Relaxed structures from a DFT study of an adlayer of Me-amd on Ni/Si-terminated NiSi(010) (axes b < a < c)

They can include metastable forms and reference structures, such as a clean host or a free molecule. Learned potentials proposed many of the starting structures, and made any amorphous part.

A slab (C20H45N10Ni40Si40), relaxed in rev-vdW-DF2 with the first 32 atoms held:
155
Lattice="11.2008 0 0 -5.6004 10.3126 0 0 0 25" pbc="T T F"
Ni 1.742 0.04 6
Ni 7.342 0.04 6
Si -0.473 0.931 6
Si 5.128 0.931 6
Ni 1.058 2.618 6
Ni 6.659 2.618 6
Si 3.273 3.509 6
Si 8.873 3.509 6
Ni 1.742 5.196 6
Ni 7.343 5.196 6
Si -0.473 6.087 6
Si 5.128 6.087 6
Ni 1.058 7.774 6
Ni 6.659 7.774 6
Si -2.328 8.666 6
Si 3.273 8.666 6
Si 2.328 1.647 7.682
Si 7.928 1.647 7.682
Ni -1.058 2.538 7.682
Ni 4.542 2.538 7.682
Si 0.473 4.225 7.682
Si 6.073 4.225 7.682
Ni -1.742 5.117 7.682
Ni 3.858 5.117 7.682
Si -3.273 6.803 7.682
Si 2.328 6.803 7.682
Ni -1.058 7.695 7.682
Ni 4.542 7.695 7.682
Si 0.473 9.382 7.682
Si 6.073 9.382 7.682
Ni -1.742 10.273 7.682
Ni 3.858 10.273 7.682
Si 8.876 3.512 9.342
Ni 1.778 5.2 9.306
Si -0.461 6.087 9.345
Si -2.355 8.694 9.323
Ni 7.361 0.038 9.362
Ni 1.745 0.062 9.373
Si -0.479 0.953 9.364
Si 5.108 0.976 9.363
Ni 6.65 2.631 9.381
Ni 1.061 2.656 9.375
Si 3.322 3.531 9.39
Ni 7.329 5.188 9.375
Si 5.086 6.077 9.383
Ni 1.071 7.767 9.398
Ni 6.629 7.768 9.364
Si 3.28 8.65 9.372
Si -3.199 6.796 10.944
Si 0.391 9.408 10.933
Si 8.039 1.647 10.951
Si 2.395 1.688 10.968
Si 6.006 4.222 11.013
Si 0.484 4.333 11.017
Ni -1.72 5.089 11.025
Ni -1.107 7.724 10.986
Si 5.99 9.368 10.961
Ni -1.067 2.563 11.052
Si 2.315 6.667 11.071
Ni 4.512 7.651 11.096
Ni 3.901 10.235 11.093
Ni -1.723 10.301 11.074
Ni 4.497 2.542 11.193
Ni 3.883 5.09 11.197
Ni 1.042 2.68 12.342
Ni 7.382 0.035 12.351
Ni 1.684 0.108 12.38
Ni 6.709 2.624 12.402
Ni 7.359 5.228 12.431
Ni 0.989 7.823 12.372
Ni 6.78 7.86 12.416
Si -0.492 6.15 12.594
Si 5.301 0.857 12.653
Si -0.398 1.009 12.671
Si 8.809 3.439 12.682
Si 5.271 6.204 12.694
Si 3.134 8.551 12.651
Si -2.355 8.796 12.674
Si 3.075 3.551 12.766
Ni 1.585 5.278 12.816
H 2.891 1.256 14.283
N 5.153 0.477 14.48
N 10.434 1.117 14.483
N 9.242 3.162 14.464
N 4.876 6.405 14.501
N 3.456 8.292 14.473
N -1.795 8.856 14.467
H 2.078 9.849 14.526
H 6.138 2.315 14.611
N 3.21 3.332 14.57
H -3.195 7.327 14.648
H 6.073 4.713 14.672
H -2.719 5.09 14.674
H -4.762 10.106 14.689
N 1.897 5.249 14.781
C 2.742 2.014 15.06
C 9.747 2.093 15.111
H 0.657 6.909 15.052
C 4.195 7.379 15.125
C -1.018 9.751 15.104
C 0.045 0.216 15.33
C 5.864 1.482 15.285
H 1.666 2.07 15.267
C 8.742 4.243 15.326
C 5.656 5.483 15.336
C -2.463 7.84 15.293
C 2.61 9.207 15.254
C 2.606 4.309 15.354
H 6.799 1.087 15.709
C 1.152 6.147 15.667
H -1.753 7.09 15.676
H 5.061 9.69 15.719
H 6.494 5.994 15.838
H 1.852 8.662 15.833
H 7.837 3.948 15.881
H 3.184 9.858 15.923
H 3.244 1.704 15.989
H -1.686 4.55 16.047
H 5.235 1.884 16.092
H 5.032 4.99 16.091
H -3.006 8.295 16.139
H 0.494 0.762 16.174
H 0.405 5.572 16.246
H 1.799 6.654 16.403
C 9.51 2.021 16.582
C 4.33 7.452 16.628
C -0.806 9.574 16.587
H 8.436 2.171 16.783
C 2.711 4.113 16.832
H -0.668 8.515 16.843
H 5.387 7.62 16.893
H 0.066 10.128 16.946
H 9.834 1.081 17.029
H -1.154 2.845 17.122
H 3.704 3.722 17.102
H 4.036 6.505 17.099
H 3.737 8.253 17.073
H 1.968 3.353 17.192
H -1.683 9.934 17.152
H 2.5 5.021 17.406
H -1.465 5.836 18.173
N 0.927 2.181 18.325
N -0.28 4.124 18.264
H 1.999 0.397 18.391
C -0.945 5.218 18.929
C 0.362 3.2 18.983
C 1.678 1.205 19.073
H 2.606 1.607 19.543
H -0.258 5.907 19.469
H -1.721 4.911 19.664
H 1.111 0.714 19.893
C 0.483 3.284 20.498
H 1.543 3.289 20.799
H 0.006 4.175 20.92
H 0.032 2.399 20.975

A slab (C20H45N10Ni40Si40), relaxed in rev-vdW-DF2 with the first 32 atoms held:
155
Lattice="11.2008 0 0 -5.6004 10.3126 0 0 0 25" pbc="T T F"
Ni 1.742 0.04 6
Ni 7.342 0.04 6
Si -0.473 0.931 6
Si 5.128 0.931 6
Ni 1.058 2.618 6
Ni 6.659 2.618 6
Si 3.273 3.509 6
Si 8.873 3.509 6
Ni 1.742 5.196 6
Ni 7.343 5.196 6
Si -0.473 6.087 6
Si 5.128 6.087 6
Ni 1.058 7.774 6
Ni 6.659 7.774 6
Si -2.328 8.666 6
Si 3.273 8.666 6
Si 2.328 1.647 7.682
Si 7.928 1.647 7.682
Ni -1.058 2.538 7.682
Ni 4.542 2.538 7.682
Si 0.473 4.225 7.682
Si 6.073 4.225 7.682
Ni -1.742 5.117 7.682
Ni 3.858 5.117 7.682
Si -3.273 6.803 7.682
Si 2.328 6.803 7.682
Ni -1.058 7.695 7.682
Ni 4.542 7.695 7.682
Si 0.473 9.382 7.682
Si 6.073 9.382 7.682
Ni -1.742 10.273 7.682
Ni 3.858 10.273 7.682
Ni 1.794 0.003 9.346
Si -0.394 0.913 9.282
Si 8.815 3.568 9.297
Si 5.144 6.103 9.331
Ni 1.045 7.781 9.311
Si 3.274 8.643 9.347
Si 5.084 0.887 9.405
Ni 1.083 2.626 9.374
Ni 6.608 2.62 9.353
Si 3.288 3.514 9.381
Ni 1.749 5.235 9.381
Ni 7.344 5.269 9.359
Si -0.538 6.174 9.374
Ni 6.684 7.794 9.402
Si -2.28 8.637 9.426
Ni 1.702 10.296 9.405
Si 7.982 1.611 10.869
Ni -1.083 2.536 10.88
Si 0.317 4.29 10.886
Ni 3.911 10.286 10.934
Si 2.392 1.523 11.012
Si 6.085 4.273 11.034
Ni 3.946 5.127 11.032
Si 2.363 6.893 11.034
Ni 4.572 7.695 11.023
Ni 4.548 2.498 11.081
Ni -1.79 5.239 11.078
Si 0.458 9.162 11.114
Si -5.074 9.436 11.085
Si -3.439 6.84 11.262
Ni -1.202 7.683 11.299
Ni -1.715 10.188 11.252
Ni 1.034 2.694 12.245
Ni 1.823 5.12 12.214
Ni 6.719 2.615 12.345
Si 8.731 3.501 12.338
Ni 7.36 0.061 12.376
Si -0.485 1.04 12.552
Si 3.172 3.367 12.644
Si 5.311 6.047 12.608
Si -0.209 6.053 12.633
Si 3.3 8.749 12.551
Si 5.268 0.97 12.682
Ni 1.603 0.257 12.819
Ni 7.365 5.171 12.822
Ni 6.391 8.019 12.826
Si -2.651 8.704 12.834
Ni 1.228 7.794 12.873
H 8.214 0.9 14.001
H 2.831 5.811 13.997
H 0.223 3.489 14.071
N 10.241 1.104 14.317
H -1.491 3.836 14.304
N 4.861 5.696 14.34
N -0.247 5.514 14.411
H 3.573 7.323 14.432
N 5.06 1.317 14.526
N 3.439 3.01 14.492
H 1.898 4.371 14.643
N -2.504 8.258 14.624
H -0.486 8.655 14.601
C -0.487 4.112 14.659
C 3.589 6.249 14.665
H 0.995 10.264 14.726
C 8.902 1.179 14.815
N 7.014 5.091 14.818
N 6.403 8.173 14.839
N 1.246 0.747 14.871
N 1.159 7.29 14.876
H 8.602 2.195 15.121
C 4.327 2.251 15.142
H 4.528 9.016 15.068
C 0.034 1.091 15.237
C 6.095 0.703 15.345
C 2.441 3.692 15.301
C 5.801 5.372 15.25
C 0.491 6.237 15.302
C -1.28 8.49 15.333
C -3.613 8.131 15.398
H 2.389 8.877 15.424
H -2.266 5.392 15.54
H 3.102 0.232 15.615
H 8.746 0.488 15.66
H 6.824 1.451 15.678
H 1.715 2.99 15.717
H -0.404 3.851 15.718
H 3.299 6.112 15.706
C 5.273 8.502 15.688
H 8.297 3.756 15.84
C 8.034 4.826 15.808
C 1.75 8.132 15.908
C 2.152 0.605 15.983
H -1.018 7.638 15.965
H -1.347 9.363 15.997
H 2.878 4.277 16.115
H 5.687 0.215 16.239
H 4.782 7.64 16.154
H 2.334 1.547 16.518
H 0.985 8.665 16.5
H 5.561 9.18 16.504
C 4.558 2.388 16.632
H 2.37 7.572 16.63
C -0.307 1.474 16.668
H 9.984 2.079 16.723
C 5.466 5.377 16.73
H 5.608 2.656 16.814
H 7.754 5.107 16.833
C 0.452 5.873 16.774
H -3.845 10.238 16.751
H 4.39 5.344 16.918
C -3.389 7.942 16.888
H -0.371 5.19 17.01
H 4.393 1.433 17.149
H 0.509 2.045 17.13
H 3.924 3.136 17.106
H 1.39 5.404 17.115
H -2.873 6.988 17.057
H 5.916 4.526 17.246
H 5.851 6.279 17.22
H 10.733 0.587 17.303
H -2.751 8.715 17.333
H 0.315 6.777 17.385
H 6.871 7.926 17.445

A slab (C20H45N10Ni40Si40), relaxed in rev-vdW-DF2 with the first 32 atoms held:
155
Lattice="11.2008 0 0 -5.6004 10.3126 0 0 0 25" pbc="T T F"
Ni 1.742 0.04 6
Ni 7.342 0.04 6
Si -0.473 0.931 6
Si 5.128 0.931 6
Ni 1.058 2.618 6
Ni 6.659 2.618 6
Si 3.273 3.509 6
Si 8.873 3.509 6
Ni 1.742 5.196 6
Ni 7.343 5.196 6
Si -0.473 6.087 6
Si 5.128 6.087 6
Ni 1.058 7.774 6
Ni 6.659 7.774 6
Si -2.328 8.666 6
Si 3.273 8.666 6
Si 2.328 1.647 7.682
Si 7.928 1.647 7.682
Ni -1.058 2.538 7.682
Ni 4.542 2.538 7.682
Si 0.473 4.225 7.682
Si 6.073 4.225 7.682
Ni -1.742 5.117 7.682
Ni 3.858 5.117 7.682
Si -3.273 6.803 7.682
Si 2.328 6.803 7.682
Ni -1.058 7.695 7.682
Ni 4.542 7.695 7.682
Si 0.473 9.382 7.682
Si 6.073 9.382 7.682
Ni -1.742 10.273 7.682
Ni 3.858 10.273 7.682
Ni 1.795 0.004 9.346
Si -0.393 0.914 9.281
Si 8.816 3.569 9.297
Si 5.145 6.104 9.331
Ni 1.046 7.782 9.311
Si 3.274 8.644 9.347
Si 5.084 0.888 9.404
Ni 1.084 2.628 9.374
Ni 6.608 2.621 9.353
Si 3.288 3.515 9.382
Ni 1.749 5.237 9.381
Ni 7.344 5.27 9.359
Si -0.539 6.176 9.374
Ni 6.685 7.795 9.403
Si -2.279 8.638 9.426
Ni 1.702 10.296 9.405
Si 7.983 1.613 10.868
Ni -1.082 2.538 10.879
Si 0.317 4.293 10.886
Ni 3.913 10.288 10.933
Si 2.392 1.526 11.012
Si 6.086 4.274 11.034
Ni 3.948 5.129 11.033
Si 2.366 6.896 11.034
Ni 4.574 7.697 11.02
Ni 4.549 2.5 11.081
Ni -1.789 5.242 11.08
Si 0.459 9.163 11.115
Si -5.073 9.44 11.084
Si -3.441 6.842 11.265
Ni -1.204 7.686 11.301
Ni -1.714 10.19 11.252
Ni 1.035 2.697 12.244
Ni 1.824 5.123 12.213
Ni 6.721 2.617 12.345
Si 8.734 3.502 12.338
Ni 7.362 0.063 12.375
Si -0.486 1.043 12.552
Si 3.173 3.371 12.642
Si 5.315 6.05 12.608
Si -0.206 6.059 12.633
Si 3.307 8.752 12.551
Si 5.269 0.973 12.682
Ni 1.602 0.263 12.82
Ni 7.368 5.171 12.822
Ni 6.384 8.028 12.83
Si -2.655 8.709 12.832
Ni 1.234 7.798 12.873
H 8.216 0.893 14.006
H 2.837 5.823 13.998
H 0.226 3.496 14.072
N 10.242 1.11 14.318
H -1.486 3.845 14.304
N 4.867 5.702 14.342
N -0.242 5.522 14.412
H 3.583 7.333 14.436
N 5.061 1.324 14.526
N 3.441 3.018 14.49
H 1.902 4.381 14.639
N -2.503 8.264 14.621
H -0.484 8.657 14.589
C -0.483 4.12 14.66
C 3.596 6.258 14.668
H 0.994 10.27 14.728
C 8.903 1.185 14.817
N 7.02 5.097 14.818
N 6.404 8.18 14.844
N 1.248 0.754 14.87
N 1.165 7.298 14.875
H 8.598 2.203 15.111
C 4.329 2.259 15.141
H 4.531 9.025 15.078
C 0.035 1.099 15.236
C 6.095 0.711 15.346
C 2.444 3.702 15.298
C 5.808 5.38 15.252
C 0.497 6.245 15.303
C -1.277 8.496 15.324
C -3.609 8.139 15.399
H 2.392 8.888 15.421
H -2.26 5.404 15.54
H 3.104 0.239 15.615
H 8.75 0.501 15.669
H 6.825 1.458 15.678
H 1.717 3.001 15.715
H -0.401 3.859 15.718
H 3.305 6.12 15.708
C 5.278 8.511 15.697
H 8.308 3.766 15.839
C 8.042 4.835 15.808
C 1.755 8.142 15.906
C 2.155 0.614 15.982
H -1.014 7.644 15.956
H -1.339 9.37 15.986
H 2.882 4.288 16.112
H 5.687 0.225 16.241
H 4.787 7.65 16.163
H 2.338 1.557 16.515
H 0.989 8.674 16.499
H 5.568 9.189 16.512
C 4.561 2.4 16.63
H 2.376 7.584 16.629
C -0.304 1.485 16.667
H 9.986 2.09 16.721
C 5.475 5.388 16.732
H 5.611 2.668 16.81
H 7.761 5.115 16.833
C 0.461 5.883 16.775
H -3.843 10.249 16.752
H 4.399 5.357 16.921
C -3.38 7.953 16.888
H -0.351 5.188 17.013
H 4.396 1.446 17.149
H 0.512 2.059 17.127
H 3.927 3.15 17.103
H 1.407 5.431 17.118
H -2.865 6.998 17.058
H 5.924 4.535 17.248
H 5.863 6.289 17.22
H 10.738 0.6 17.305
H -2.738 8.726 17.329
H 0.309 6.787 17.383
H 6.882 7.941 17.45
